Relaxed structures from a DFT study of a vacancy of S in free-standing monolayer MoS2 (2H) under 4% biaxial tension

They can include metastable forms and reference structures, such as a clean host or a free molecule. Learned potentials proposed many of the starting structures, and made any amorphous part.

A slab (Mo36S71, charge +1, net moment 1 μB), relaxed in HSE06:
107
Lattice="19.6581 0 0 -9.829 17.0244 0 0 0 19" pbc="T T F"
S 3.355 1.92 7.984
S 6.584 1.897 8.011
S 9.825 1.892 8.015
S 13.063 1.889 8.002
S 16.277 1.88 7.97
S 4.948 4.748 8.027
S 8.201 4.736 8.02
S 11.456 4.735 8.015
S -1.69 4.827 7.955
S 1.703 4.782 7.984
S 14.711 4.75 8.011
S -3.293 7.608 7.998
S 0.006 7.578 8.01
S 3.297 7.591 8.011
S 6.564 7.571 8.02
S 9.83 7.567 8.019
S 13.097 7.575 8.012
S -4.911 10.406 8.008
S -1.636 10.411 8.006
S 1.64 10.408 8.01
S 4.913 10.4 8.015
S 8.19 10.391 8.015
S 11.47 10.392 8.012
S -6.526 13.206 7.999
S -3.269 13.239 8.006
S 0 13.241 8.012
S 3.268 13.235 8.011
S 6.529 13.205 8.003
S 9.831 13.202 8.011
S -8.133 15.984 7.955
S 8.129 15.993 7.97
S -4.902 16.078 8.01
S -1.634 16.078 8.01
S 1.629 16.075 8.011
S 4.895 16.067 8.013
S -0.012 1.886 8.531
Mo 17.831 2.976 9.429
Mo 9.855 16.792 9.429
Mo 3.275 0.008 9.499
Mo 6.566 0.005 9.52
Mo 13.087 0.001 9.52
Mo 4.962 2.84 9.531
Mo 8.202 2.841 9.53
Mo 11.454 2.84 9.526
Mo 14.689 2.836 9.51
Mo 1.798 2.93 9.489
Mo -3.297 5.73 9.511
Mo 0.007 5.67 9.498
Mo 3.303 5.714 9.531
Mo 6.573 5.686 9.535
Mo 9.831 5.678 9.531
Mo 13.089 5.687 9.522
Mo -4.92 8.525 9.522
Mo -1.645 8.523 9.515
Mo 1.649 8.522 9.52
Mo 4.924 8.52 9.53
Mo 8.195 8.512 9.531
Mo 11.468 8.512 9.527
Mo -6.545 11.338 9.522
Mo 0.001 11.349 9.522
Mo 3.273 11.349 9.526
Mo 6.548 11.336 9.526
Mo 9.832 11.329 9.522
Mo -3.272 11.352 9.521
Mo -8.154 14.141 9.511
Mo 8.163 14.14 9.511
Mo -4.908 14.175 9.515
Mo -1.638 14.187 9.522
Mo 1.636 14.185 9.524
Mo 4.906 14.171 9.52
Mo -0.002 17.022 9.525
Mo 6.54 17.017 9.505
S 3.307 1.901 11.024
S 6.582 1.888 11.043
S 9.83 1.889 11.04
S 13.079 1.891 11.035
S 16.352 1.918 11.004
S 4.94 4.743 11.038
S 8.203 4.733 11.045
S 11.464 4.733 11.039
S 14.728 4.742 11.016
S -1.666 4.761 11.016
S 1.661 4.751 11.024
S -3.287 7.595 11.034
S 0.002 7.559 11.011
S 3.288 7.593 11.043
S 6.563 7.575 11.045
S 9.833 7.568 11.041
S 13.102 7.573 11.037
S -4.909 10.407 11.035
S -1.637 10.405 11.032
S 1.636 10.405 11.035
S 4.912 10.406 11.04
S 8.193 10.398 11.039
S 11.471 10.397 11.037
S -6.533 13.218 11.034
S -3.274 13.241 11.032
S -0.002 13.24 11.033
S 3.272 13.238 11.037
S 6.539 13.218 11.036
S 9.832 13.221 11.017
S -8.178 16.038 11.016
S 8.199 16.04 11.004
S -4.92 16.083 11.011
S -1.638 16.076 11.035
S 1.633 16.076 11.036
S 4.911 16.076 11.018

A slab (Mo36S71, net moment 2 μB), relaxed in HSE06:
107
Lattice="19.6581 0 0 -9.829 17.0244 0 0 0 19" pbc="T T F"
S 3.339 1.881 7.95
S 6.576 1.886 8.003
S 9.829 1.888 8.014
S 13.083 1.886 8.004
S 16.319 1.882 7.951
S 4.928 4.737 8.013
S 8.196 4.729 8.017
S 11.462 4.729 8.018
S 14.73 4.737 8.014
S -1.658 4.795 7.972
S 1.658 4.794 7.971
S -3.285 7.591 8.013
S 0 7.585 8.02
S 3.284 7.591 8.013
S 6.557 7.569 8.023
S 9.829 7.564 8.026
S 13.101 7.569 8.023
S -4.917 10.407 8.024
S -1.639 10.413 8.02
S 1.639 10.413 8.02
S 4.917 10.407 8.025
S 8.192 10.396 8.029
S 11.466 10.396 8.029
S -6.554 13.226 8.02
S -3.277 13.24 8.017
S 0 13.243 8.019
S 3.277 13.24 8.018
S 6.553 13.226 8.021
S 9.829 13.218 8.031
S -8.206 16.03 7.987
S 8.205 16.031 7.987
S -4.916 16.07 8.01
S -1.636 16.075 8.012
S 1.636 16.075 8.012
S 4.916 16.07 8.011
S 0 1.902 8.189
Mo 1.767 2.89 9.43
Mo 17.891 2.89 9.431
Mo 3.257 -0.002 9.498
Mo 6.556 0 9.517
Mo 13.102 0 9.518
Mo 16.401 -0.001 9.498
Mo 4.937 2.824 9.508
Mo 8.196 2.833 9.524
Mo 11.462 2.833 9.524
Mo 14.721 2.825 9.509
Mo -3.284 5.699 9.515
Mo 0 5.684 9.515
Mo 3.284 5.699 9.514
Mo 6.559 5.675 9.526
Mo 9.829 5.67 9.531
Mo 13.099 5.675 9.527
Mo -4.918 8.517 9.532
Mo -1.643 8.525 9.528
Mo 1.643 8.525 9.528
Mo 4.918 8.517 9.532
Mo 8.191 8.508 9.537
Mo 11.467 8.508 9.537
Mo 6.553 11.345 9.537
Mo 9.829 11.336 9.541
Mo 13.104 11.345 9.537
Mo -3.277 11.354 9.532
Mo 0 11.355 9.531
Mo 3.277 11.354 9.532
Mo -4.917 14.181 9.525
Mo -1.64 14.189 9.527
Mo 1.64 14.189 9.527
Mo 4.917 14.181 9.525
Mo 8.186 14.169 9.536
Mo 11.472 14.169 9.535
Mo 9.829 16.942 9.488
Mo 0 17.021 9.524
S 3.271 1.891 11.008
S 6.559 1.886 11.031
S 9.829 1.886 11.035
S 13.099 1.886 11.032
S 16.387 1.891 11.009
S -1.644 4.714 11.004
S 1.645 4.713 11.004
S 4.915 4.723 11.02
S 8.191 4.723 11.038
S 11.467 4.723 11.038
S 14.743 4.724 11.02
S -3.278 7.574 11.039
S 0 7.57 11.029
S 3.278 7.574 11.039
S 6.552 7.561 11.042
S 9.829 7.559 11.045
S 13.106 7.561 11.043
S -4.913 10.405 11.044
S -1.638 10.41 11.042
S 1.638 10.41 11.042
S 4.912 10.405 11.044
S 8.188 10.395 11.05
S 11.47 10.395 11.05
S -6.546 13.235 11.044
S -3.277 13.247 11.039
S 0 13.247 11.038
S 3.277 13.247 11.039
S 6.546 13.235 11.044
S 9.829 13.228 11.046
S -8.202 16.089 11.015
S -4.931 16.086 11.016
S -1.641 16.08 11.033
S 1.641 16.08 11.034
S 4.931 16.086 11.017
S 8.202 16.09 11.016

A slab (Mo36S71), relaxed in HSE06:
107
Lattice="19.6581 0 0 -9.829 17.0244 0 0 0 19" pbc="T T F"
S 0 1.892 7.989
S 3.26 1.919 7.967
S 6.547 1.899 8.002
S 9.829 1.896 8.007
S 13.111 1.899 8.002
S 16.398 1.919 7.966
S -1.654 4.702 7.966
S 1.653 4.701 7.967
S 4.916 4.73 8.006
S 8.191 4.731 8.012
S 11.468 4.731 8.012
S 14.743 4.73 8.006
S -3.28 7.558 8.002
S 0 7.556 7.991
S 3.28 7.558 8.002
S 6.554 7.565 8.012
S 9.829 7.566 8.015
S 13.104 7.565 8.012
S -4.918 10.402 8.007
S -1.64 10.4 7.999
S 1.64 10.4 7.999
S 4.918 10.402 8.007
S 8.193 10.403 8.012
S 11.466 10.403 8.012
S -6.562 13.243 8.002
S -3.281 13.241 7.999
S 0 13.241 7.999
S 3.281 13.241 7.999
S 6.562 13.243 8.002
S 9.829 13.24 8.006
S -8.222 16.079 7.966
S -4.924 16.084 7.99
S -1.641 16.082 7.999
S 1.641 16.082 7.999
S 4.924 16.084 7.99
S 8.222 16.079 7.966
Mo 0 0.026 9.465
Mo 3.242 0.02 9.476
Mo 6.543 0.005 9.505
Mo 9.829 0.001 9.51
Mo 13.115 0.005 9.505
Mo 16.416 0.02 9.476
Mo -1.616 2.824 9.465
Mo 1.615 2.824 9.465
Mo 4.899 2.839 9.508
Mo 8.186 2.837 9.517
Mo 11.472 2.837 9.517
Mo 14.759 2.839 9.508
Mo 0 5.636 9.476
Mo -3.27 5.661 9.508
Mo 3.27 5.661 9.508
Mo 6.55 5.673 9.521
Mo 9.829 5.674 9.524
Mo 13.109 5.673 9.521
Mo -4.912 8.508 9.518
Mo -1.638 8.501 9.505
Mo 1.638 8.501 9.505
Mo 4.912 8.508 9.518
Mo 8.19 8.513 9.524
Mo 11.468 8.513 9.524
Mo -3.277 11.349 9.51
Mo 0 11.346 9.507
Mo 3.277 11.349 9.51
Mo -6.555 11.354 9.518
Mo 6.555 11.354 9.517
Mo 9.829 11.353 9.521
Mo -8.2 14.2 9.508
Mo -4.924 14.192 9.505
Mo -1.641 14.189 9.507
Mo 1.641 14.189 9.507
Mo 4.924 14.192 9.505
Mo 8.2 14.2 9.508
S 3.209 1.885 10.993
S 6.537 1.889 11.02
S 9.829 1.888 11.024
S 13.121 1.889 11.02
S 16.449 1.885 10.993
S -1.599 4.674 10.993
S 1.599 4.674 10.993
S 4.904 4.723 11.025
S 8.188 4.725 11.031
S 11.47 4.725 11.031
S 14.754 4.723 11.025
S 0 7.533 10.999
S -3.266 7.554 11.02
S 3.266 7.554 11.02
S 6.548 7.566 11.031
S 9.829 7.566 11.034
S 13.11 7.566 11.031
S -4.912 10.405 11.024
S -1.636 10.396 11.015
S 1.636 10.396 11.015
S 4.912 10.405 11.024
S 8.189 10.409 11.031
S 11.469 10.409 11.031
S -3.282 13.247 11.015
S 0 13.241 11.014
S 3.282 13.247 11.015
S -6.558 13.256 11.02
S 6.558 13.256 11.02
S 9.829 13.254 11.024
S -8.219 16.14 10.993
S -4.943 16.095 10.999
S -1.646 16.08 11.015
S 1.646 16.08 11.015
S 4.943 16.095 10.999
S 8.219 16.14 10.993

A slab (Mo36S71, charge +2), relaxed in HSE06:
107
Lattice="19.6581 0 0 -9.829 17.0244 0 0 0 19" pbc="T T F"
S 3.345 1.945 7.97
S 6.582 1.901 7.989
S 9.829 1.896 7.992
S 13.076 1.9 7.989
S 16.313 1.945 7.97
S 8.203 4.737 8
S 11.456 4.737 8
S -1.719 4.762 7.97
S 1.719 4.762 7.97
S 4.954 4.752 8.011
S 14.704 4.752 8.011
S 0 7.544 7.995
S -3.299 7.587 7.989
S 3.299 7.587 7.989
S 6.566 7.572 8
S 9.829 7.566 8.004
S 13.092 7.572 8.001
S -4.918 10.401 7.992
S -1.64 10.399 7.985
S 1.64 10.399 7.984
S 4.918 10.401 7.992
S 8.193 10.389 8
S 11.466 10.389 8
S -6.546 13.211 7.989
S -3.281 13.241 7.985
S 0 13.241 7.984
S 3.281 13.241 7.984
S 6.546 13.211 7.989
S 9.829 13.195 8.011
S -8.203 15.991 7.97
S 8.203 15.992 7.97
S -4.934 16.09 7.994
S -1.641 16.082 7.984
S 1.641 16.082 7.984
S 4.934 16.09 7.994
S -0.001 1.891 8.573
Mo 3.239 0.022 9.485
Mo 6.555 0.009 9.498
Mo 9.829 0 9.499
Mo 13.103 0.009 9.498
Mo 16.42 0.022 9.486
Mo 4.968 2.845 9.518
Mo 8.203 2.841 9.51
Mo 11.455 2.841 9.51
Mo 14.691 2.844 9.518
Mo 1.818 2.941 9.501
Mo 17.839 2.941 9.501
Mo 0 5.631 9.486
Mo 3.309 5.717 9.518
Mo 6.578 5.689 9.518
Mo 9.829 5.677 9.516
Mo 13.081 5.689 9.518
Mo 16.349 5.717 9.518
Mo -1.648 8.509 9.498
Mo 1.648 8.51 9.498
Mo 4.924 8.52 9.51
Mo 8.193 8.511 9.516
Mo 11.465 8.511 9.516
Mo 14.734 8.52 9.51
Mo -3.276 11.349 9.499
Mo 0 11.345 9.494
Mo 3.276 11.35 9.498
Mo 6.55 11.337 9.51
Mo 9.829 11.321 9.518
Mo 13.108 11.337 9.51
Mo 8.171 14.137 9.518
Mo 11.487 14.137 9.518
Mo -4.921 14.18 9.498
Mo -1.642 14.189 9.494
Mo 1.642 14.189 9.494
Mo 4.921 14.18 9.497
Mo 9.829 16.816 9.5
S 3.319 1.91 11.02
S 6.587 1.887 11.025
S 9.829 1.884 11.02
S 13.071 1.886 11.025
S 16.339 1.911 11.02
S 4.95 4.749 11.024
S 8.204 4.731 11.03
S 11.455 4.731 11.03
S 14.708 4.749 11.024
S -1.676 4.756 11.02
S 1.676 4.756 11.02
S 0 7.538 10.992
S -3.289 7.598 11.025
S 3.289 7.599 11.025
S 6.561 7.576 11.03
S 9.829 7.566 11.029
S 13.097 7.576 11.03
S -4.908 10.407 11.02
S -1.635 10.402 11.008
S 1.635 10.402 11.007
S 4.908 10.407 11.019
S 8.186 10.391 11.03
S 11.472 10.391 11.03
S -6.531 13.214 11.025
S -3.277 13.245 11.008
S 0 13.241 11.002
S 3.277 13.244 11.007
S 6.531 13.214 11.025
S 9.829 13.2 11.024
S -8.186 16.032 11.019
S 8.186 16.032 11.02
S -4.938 16.092 10.991
S -1.641 16.077 11.008
S 1.641 16.077 11.007
S 4.939 16.092 10.991

A slab (Mo36S71, charge -1, net moment 1 μB), relaxed in r2SCAN+rVV10:
107
Lattice="19.7951 0 0 -9.8976 17.1431 0 0 0 19" pbc="T T F"
S 3.339 1.896 7.948
S 16.456 1.895 7.948
S 0 1.914 8.026
S 6.612 1.899 8.001
S 9.897 1.901 8.011
S 13.183 1.899 8.002
S -1.653 4.79 7.963
S 1.652 4.79 7.962
S 4.954 4.762 8.005
S 8.25 4.761 8.014
S 11.545 4.761 8.014
S 14.842 4.762 8.005
S -3.301 7.627 8.008
S 0 7.629 8.007
S 3.301 7.627 8.008
S 6.599 7.621 8.016
S 9.898 7.622 8.019
S 13.196 7.622 8.017
S -4.949 10.478 8.018
S -1.65 10.48 8.014
S 1.649 10.48 8.013
S 4.949 10.478 8.017
S 8.248 10.48 8.019
S 11.547 10.48 8.019
S -6.597 13.331 8.01
S -3.296 13.329 8.012
S 0 13.331 8.013
S 3.296 13.33 8.011
S 6.597 13.331 8.009
S 9.898 13.336 8.014
S -8.245 16.18 7.966
S -4.941 16.182 8.002
S -1.646 16.185 8.009
S 1.645 16.185 8.008
S 4.941 16.182 8.001
S 8.245 16.18 7.965
Mo 1.715 2.86 9.428
Mo 18.08 2.858 9.428
Mo 3.291 0.005 9.499
Mo 16.504 0.004 9.499
Mo 4.955 2.845 9.509
Mo 14.84 2.845 9.509
Mo 8.249 2.853 9.528
Mo 11.546 2.853 9.528
Mo -3.295 5.713 9.512
Mo 0 5.71 9.508
Mo 3.295 5.713 9.512
Mo 6.598 5.712 9.528
Mo 9.898 5.713 9.533
Mo 13.197 5.712 9.528
Mo -4.947 8.572 9.533
Mo -1.649 8.574 9.527
Mo 1.649 8.574 9.527
Mo 4.947 8.572 9.532
Mo 8.247 8.574 9.536
Mo 11.548 8.574 9.536
Mo -6.598 11.434 9.535
Mo -3.297 11.43 9.533
Mo 0 11.429 9.532
Mo 3.297 11.43 9.533
Mo 6.598 11.434 9.534
Mo 9.897 11.435 9.535
Mo -8.246 14.296 9.519
Mo -4.946 14.284 9.525
Mo -1.649 14.284 9.529
Mo 1.649 14.284 9.529
Mo 4.947 14.284 9.524
Mo 8.246 14.296 9.519
Mo -3.295 17.141 9.521
Mo 0 17.138 9.528
Mo 3.295 17.14 9.521
Mo 9.897 17.124 9.46
S 3.263 1.895 11.009
S 6.593 1.9 11.04
S 9.898 1.9 11.046
S 13.202 1.899 11.04
S 16.531 1.894 11.01
S -1.633 4.708 10.999
S 1.632 4.709 11
S 4.938 4.751 11.03
S 8.245 4.758 11.047
S 11.55 4.758 11.047
S 14.857 4.75 11.03
S -3.293 7.61 11.042
S 0 7.608 11.036
S 3.293 7.61 11.042
S 6.595 7.615 11.049
S 13.2 7.615 11.049
S -1.648 10.474 11.049
S 1.649 10.475 11.049
S -6.6 13.347 11.045
S -3.299 13.335 11.047
S 0 13.334 11.048
S 3.3 13.336 11.047
S 6.6 13.347 11.045
S 9.897 13.353 11.041
S -8.269 16.246 11.015
S -4.959 16.197 11.028
S -1.652 16.189 11.045
S 1.651 16.189 11.044
S 4.959 16.196 11.028
S 8.269 16.246 11.015
S 9.897 7.619 11.052
S -4.947 10.477 11.05
S 4.947 10.478 11.05
S 8.247 10.482 11.052
S 11.547 10.482 11.052

A slab (Mo36S71, charge -1, net moment 3 μB), relaxed in r2SCAN+rVV10:
107
Lattice="19.7951 0 0 -9.8976 17.1431 0 0 0 19" pbc="T T F"
S 3.365 1.889 7.951
S 6.621 1.898 8.002
S 9.897 1.9 8.013
S 13.174 1.898 8.002
S 16.431 1.89 7.951
S -1.669 4.826 7.951
S 1.669 4.825 7.951
S 4.96 4.767 8.007
S 8.252 4.761 8.013
S 11.543 4.762 8.012
S 14.834 4.769 8.006
S -3.306 7.642 8.001
S -0.001 7.64 8.003
S 3.305 7.641 8.002
S 6.6 7.622 8.013
S 9.897 7.619 8.016
S 13.194 7.622 8.012
S -4.946 10.478 8.012
S -1.649 10.485 8.009
S 1.647 10.485 8.009
S 4.944 10.477 8.012
S 8.245 10.472 8.012
S 11.549 10.473 8.012
S -6.582 13.316 8.002
S -3.291 13.33 8.009
S -0.001 13.333 8.012
S 3.29 13.329 8.009
S 6.58 13.316 8.001
S 9.897 13.32 8.006
S -8.204 16.142 7.951
S 8.201 16.141 7.951
S -4.931 16.18 8.004
S -1.643 16.184 8.01
S 1.641 16.184 8.009
S 4.929 16.179 8.003
S 0 1.904 8.169
Mo 1.769 2.925 9.421
Mo 18.027 2.925 9.42
Mo 9.896 17.005 9.421
Mo 4.97 2.845 9.512
Mo 14.825 2.846 9.511
Mo 8.253 2.854 9.529
Mo 11.542 2.854 9.529
Mo -3.301 5.738 9.511
Mo -0.001 5.726 9.506
Mo 3.3 5.738 9.511
Mo 6.602 5.716 9.526
Mo 9.897 5.713 9.531
Mo 13.192 5.716 9.526
Mo -4.949 8.576 9.529
Mo -1.653 8.583 9.523
Mo 1.651 8.583 9.523
Mo 4.948 8.576 9.529
Mo 8.246 8.572 9.531
Mo 11.547 8.572 9.531
Mo -6.594 11.426 9.529
Mo -3.295 11.431 9.53
Mo -0.001 11.431 9.53
Mo 3.294 11.43 9.53
Mo 6.593 11.425 9.529
Mo 9.897 11.424 9.526
Mo -8.228 14.273 9.511
Mo -4.94 14.277 9.523
Mo -1.647 14.284 9.53
Mo 1.646 14.283 9.53
Mo 4.938 14.277 9.523
Mo 8.226 14.272 9.511
Mo -6.589 17.137 9.506
Mo -3.288 17.138 9.523
Mo 0 17.137 9.531
Mo 3.287 17.138 9.523
Mo 6.587 17.137 9.505
S 3.282 1.908 11.01
S 6.603 1.899 11.043
S 9.898 1.9 11.048
S 13.192 1.899 11.042
S 16.512 1.909 11.008
S -1.646 4.746 11.008
S 1.644 4.745 11.009
S 4.943 4.758 11.026
S 8.246 4.76 11.047
S 11.548 4.76 11.047
S 14.851 4.759 11.026
S -3.298 7.625 11.042
S -0.001 7.62 11.031
S 3.296 7.625 11.042
S 6.596 7.618 11.047
S 9.897 7.619 11.048
S 13.198 7.618 11.046
S -4.946 10.478 11.048
S -1.649 10.478 11.048
S 1.647 10.478 11.048
S 4.944 10.478 11.048
S 8.247 10.478 11.046
S 11.547 10.478 11.046
S -6.592 13.332 11.042
S -3.296 13.333 11.048
S -0.001 13.333 11.049
S 3.295 13.333 11.048
S 6.59 13.331 11.042
S 9.897 13.339 11.026
S -8.262 16.202 11.009
S -4.948 16.19 11.031
S -1.648 16.187 11.048
S 1.648 16.187 11.048
S 4.947 16.189 11.031
S 8.258 16.202 11.009

A slab (Mo36S71, charge -1, net moment 1 μB), relaxed in HSE06:
107
Lattice="19.6581 0 0 -9.829 17.0244 0 0 0 19" pbc="T T F"
S 0.001 1.898 8.048
S 3.326 1.877 7.96
S 6.569 1.884 8.014
S 9.828 1.887 8.022
S 13.088 1.884 8.011
S 16.332 1.877 7.957
S 4.92 4.729 8.015
S 8.193 4.727 8.022
S 11.464 4.728 8.02
S 14.737 4.73 8.013
S -1.643 4.77 7.967
S 1.643 4.77 7.969
S -3.278 7.58 8.013
S 0 7.579 8.017
S 3.278 7.58 8.014
S 6.553 7.568 8.022
S 9.829 7.568 8.024
S 13.105 7.569 8.021
S -4.913 10.407 8.024
S -1.637 10.41 8.022
S 1.637 10.41 8.022
S 4.913 10.406 8.024
S 8.19 10.406 8.023
S 11.468 10.406 8.023
S -6.544 13.236 8.016
S -3.271 13.239 8.022
S 0 13.24 8.024
S 3.271 13.238 8.021
S 6.545 13.236 8.015
S 9.829 13.242 8.019
S -8.17 16.059 7.971
S -4.904 16.071 8.019
S -1.634 16.073 8.021
S 1.633 16.073 8.02
S 4.904 16.071 8.015
S 8.172 16.059 7.97
Mo 1.719 2.855 9.428
Mo 17.938 2.854 9.425
Mo 9.83 16.972 9.447
Mo 3.273 0.002 9.511
Mo 16.385 0.002 9.508
Mo 4.925 2.824 9.514
Mo 8.193 2.834 9.53
Mo 11.465 2.834 9.529
Mo 14.732 2.825 9.51
Mo -3.275 5.683 9.509
Mo -0.001 5.677 9.512
Mo 3.274 5.683 9.511
Mo 6.554 5.674 9.527
Mo 9.829 5.674 9.531
Mo 13.104 5.674 9.525
Mo -4.914 8.514 9.529
Mo -1.639 8.518 9.527
Mo 1.639 8.519 9.527
Mo 4.914 8.514 9.53
Mo 8.19 8.514 9.532
Mo 11.468 8.514 9.532
Mo -6.551 11.352 9.531
Mo -3.274 11.351 9.533
Mo 0 11.351 9.534
Mo 3.274 11.352 9.533
Mo 6.551 11.352 9.531
Mo 9.829 11.353 9.529
Mo -8.182 14.191 9.517
Mo -4.91 14.182 9.528
Mo -1.637 14.185 9.534
Mo 1.637 14.185 9.533
Mo 4.91 14.182 9.526
Mo 8.183 14.191 9.516
Mo -3.269 17.022 9.528
Mo 0 17.02 9.532
Mo 3.269 17.022 9.525
S 3.249 1.886 11.009
S 6.552 1.888 11.037
S 9.829 1.888 11.04
S 13.107 1.888 11.034
S 16.407 1.885 11.005
S -1.631 4.687 10.994
S 1.629 4.688 10.996
S 4.905 4.722 11.022
S 8.189 4.727 11.039
S 11.47 4.727 11.038
S 14.752 4.721 11.019
S -3.273 7.562 11.033
S 0 7.562 11.029
S 3.273 7.563 11.034
S 6.55 7.564 11.039
S 9.829 7.567 11.04
S 13.108 7.564 11.038
S -4.914 10.404 11.04
S -1.637 10.403 11.042
S 1.638 10.404 11.042
S 4.914 10.405 11.041
S 8.191 10.409 11.04
S 11.467 10.408 11.04
S -6.553 13.248 11.037
S -3.275 13.241 11.043
S 0 13.241 11.043
S 3.276 13.242 11.042
S 6.553 13.249 11.036
S 9.829 13.256 11.027
S -8.209 16.118 11.009
S -4.92 16.081 11.027
S -1.638 16.076 11.042
S 1.639 16.077 11.041
S 4.921 16.081 11.024
S 8.209 16.119 11.008

A slab (Mo36S71, charge -1, net moment 1 μB), relaxed in HSE06:
107
Lattice="19.6581 0 0 -9.829 17.0244 0 0 0 19" pbc="T T F"
S -0.005 1.889 8.048
S 3.305 1.883 7.967
S 6.562 1.887 8.014
S 9.828 1.889 8.023
S 13.093 1.886 8.014
S 16.344 1.875 7.968
S 4.915 4.729 8.017
S 8.19 4.727 8.023
S 11.465 4.728 8.022
S 14.739 4.733 8.014
S -1.651 4.778 7.959
S 1.646 4.758 7.967
S -3.279 7.584 8.012
S 0.001 7.579 8.016
S 3.277 7.577 8.015
S 6.551 7.566 8.023
S 9.828 7.566 8.024
S 13.105 7.569 8.021
S -4.911 10.406 8.021
S -1.636 10.41 8.02
S 1.638 10.409 8.02
S 4.911 10.404 8.023
S 8.189 10.402 8.022
S 11.469 10.402 8.021
S -6.538 13.23 8.011
S -3.269 13.239 8.019
S 0.001 13.242 8.023
S 3.271 13.239 8.022
S 6.542 13.233 8.014
S 9.831 13.235 8.013
S -8.155 16.042 7.958
S -4.903 16.073 8.015
S -1.633 16.075 8.02
S 1.634 16.075 8.022
S 4.903 16.072 8.018
S 8.157 16.054 7.968
Mo 1.685 2.865 9.444
Mo 17.965 2.898 9.427
Mo 9.854 16.946 9.426
Mo 3.273 0.002 9.507
Mo 16.38 -0.001 9.513
Mo 4.916 2.828 9.514
Mo 8.189 2.835 9.531
Mo 11.466 2.835 9.53
Mo 14.738 2.832 9.511
Mo -3.271 5.691 9.512
Mo 0 5.67 9.508
Mo 3.269 5.68 9.514
Mo 6.55 5.673 9.529
Mo 9.828 5.673 9.532
Mo 13.105 5.676 9.526
Mo -4.913 8.516 9.529
Mo -1.64 8.52 9.525
Mo 1.64 8.518 9.526
Mo 4.911 8.512 9.531
Mo 8.189 8.512 9.532
Mo 11.468 8.513 9.531
Mo -6.549 11.349 9.529
Mo 6.55 11.349 9.53
Mo 9.83 11.349 9.526
Mo -3.272 11.352 9.531
Mo 0.001 11.351 9.532
Mo 3.273 11.351 9.533
Mo -8.175 14.183 9.511
Mo -4.909 14.182 9.525
Mo -1.637 14.186 9.532
Mo 1.637 14.186 9.533
Mo 4.909 14.183 9.527
Mo 8.183 14.185 9.51
Mo -3.27 17.023 9.526
Mo -0.001 17.021 9.533
Mo 3.27 17.022 9.528
S 3.234 1.888 11.005
S 6.545 1.888 11.035
S 9.828 1.89 11.04
S 13.111 1.89 11.034
S 16.422 1.905 10.996
S -1.62 4.71 11.006
S 1.614 4.693 11.006
S 4.901 4.721 11.025
S 8.186 4.727 11.04
S 11.47 4.728 11.038
S 14.754 4.725 11.021
S -3.273 7.567 11.035
S 0 7.559 11.024
S 3.27 7.562 11.035
S 6.549 7.564 11.04
S 9.829 7.566 11.04
S 13.108 7.565 11.038
S -4.912 10.405 11.039
S -1.637 10.404 11.041
S 1.637 10.403 11.041
S 4.913 10.404 11.04
S 8.191 10.407 11.038
S 11.468 10.407 11.038
S -6.55 13.244 11.034
S -3.275 13.242 11.04
S 0 13.241 11.042
S 3.276 13.241 11.042
S 6.555 13.246 11.034
S 9.831 13.253 11.02
S -8.199 16.104 11.005
S -4.92 16.082 11.024
S -1.639 16.078 11.041
S 1.638 16.078 11.042
S 4.918 16.081 11.03
S 8.223 16.106 10.995

A slab (Mo36S71, charge -2, net moment 2 μB), relaxed in r2SCAN+rVV10:
107
Lattice="19.7951 0 0 -9.8976 17.1431 0 0 0 19" pbc="T T F"
S 0 1.905 7.983
S 3.328 1.889 7.954
S 6.606 1.899 8.004
S 9.898 1.901 8.013
S 13.189 1.899 8.004
S 16.468 1.889 7.953
S -1.65 4.793 7.953
S 1.65 4.793 7.954
S 4.946 4.76 8.005
S 8.247 4.759 8.014
S 11.548 4.759 8.014
S 14.849 4.76 8.004
S -3.299 7.628 8.003
S 0 7.641 7.995
S 3.298 7.627 8.004
S 6.596 7.619 8.015
S 9.897 7.619 8.017
S 13.199 7.62 8.014
S -4.947 10.478 8.013
S -1.649 10.485 8.008
S 1.649 10.484 8.008
S 4.946 10.477 8.013
S 8.246 10.478 8.015
S 11.549 10.479 8.015
S -6.591 13.33 8.004
S -3.291 13.33 8.008
S 0 13.333 8.009
S 3.291 13.33 8.008
S 6.591 13.33 8.004
S 9.897 13.337 8.006
S -8.221 16.175 7.955
S -4.929 16.179 7.996
S -1.643 16.185 8.008
S 1.643 16.185 8.008
S 4.929 16.179 7.995
S 8.221 16.174 7.955
Mo 1.681 2.873 9.416
Mo 18.114 2.875 9.415
Mo 9.897 17.109 9.417
Mo 4.944 2.846 9.509
Mo 14.851 2.846 9.508
Mo 8.246 2.852 9.528
Mo 11.549 2.852 9.528
Mo -3.287 5.716 9.507
Mo 0 5.723 9.494
Mo 3.287 5.715 9.508
Mo 6.592 5.71 9.525
Mo 9.898 5.712 9.531
Mo 13.203 5.711 9.524
Mo -4.944 8.572 9.527
Mo -1.647 8.58 9.519
Mo 1.647 8.58 9.519
Mo 4.944 8.572 9.528
Mo 8.246 8.572 9.531
Mo 11.549 8.573 9.531
Mo -6.595 11.433 9.528
Mo -3.295 11.431 9.528
Mo 0 11.432 9.526
Mo 3.295 11.431 9.528
Mo 6.595 11.433 9.528
Mo 9.897 11.436 9.525
Mo -8.241 14.296 9.509
Mo -4.94 14.284 9.52
Mo -1.646 14.284 9.527
Mo 1.646 14.283 9.526
Mo 4.94 14.284 9.52
Mo 8.241 14.296 9.509
Mo -6.59 17.139 9.495
Mo -3.293 17.136 9.52
Mo 0 17.138 9.528
Mo 3.293 17.136 9.519
Mo 6.59 17.138 9.494
S 3.238 1.898 10.996
S 6.587 1.898 11.037
S 9.898 1.9 11.044
S 13.209 1.898 11.036
S 16.558 1.898 10.995
S -1.613 4.711 10.994
S 1.612 4.71 10.994
S 4.927 4.75 11.026
S 14.868 4.75 11.025
S 8.242 4.758 11.044
S 11.554 4.758 11.043
S -3.287 7.612 11.036
S 0 7.614 11.026
S 3.287 7.612 11.037
S 6.592 7.615 11.044
S 9.898 7.619 11.047
S 13.203 7.615 11.043
S -4.945 10.478 11.044
S -1.647 10.477 11.043
S 1.647 10.477 11.043
S 4.945 10.478 11.044
S 8.248 10.484 11.044
S 11.547 10.484 11.044
S -6.598 13.347 11.037
S -3.297 13.335 11.043
S 0 13.333 11.045
S 3.297 13.335 11.043
S 6.598 13.347 11.037
S 9.897 13.358 11.027
S -8.273 16.249 10.995
S -4.952 16.193 11.027
S -1.649 16.188 11.043
S 1.65 16.188 11.043
S 4.952 16.193 11.026
S 8.273 16.249 10.995
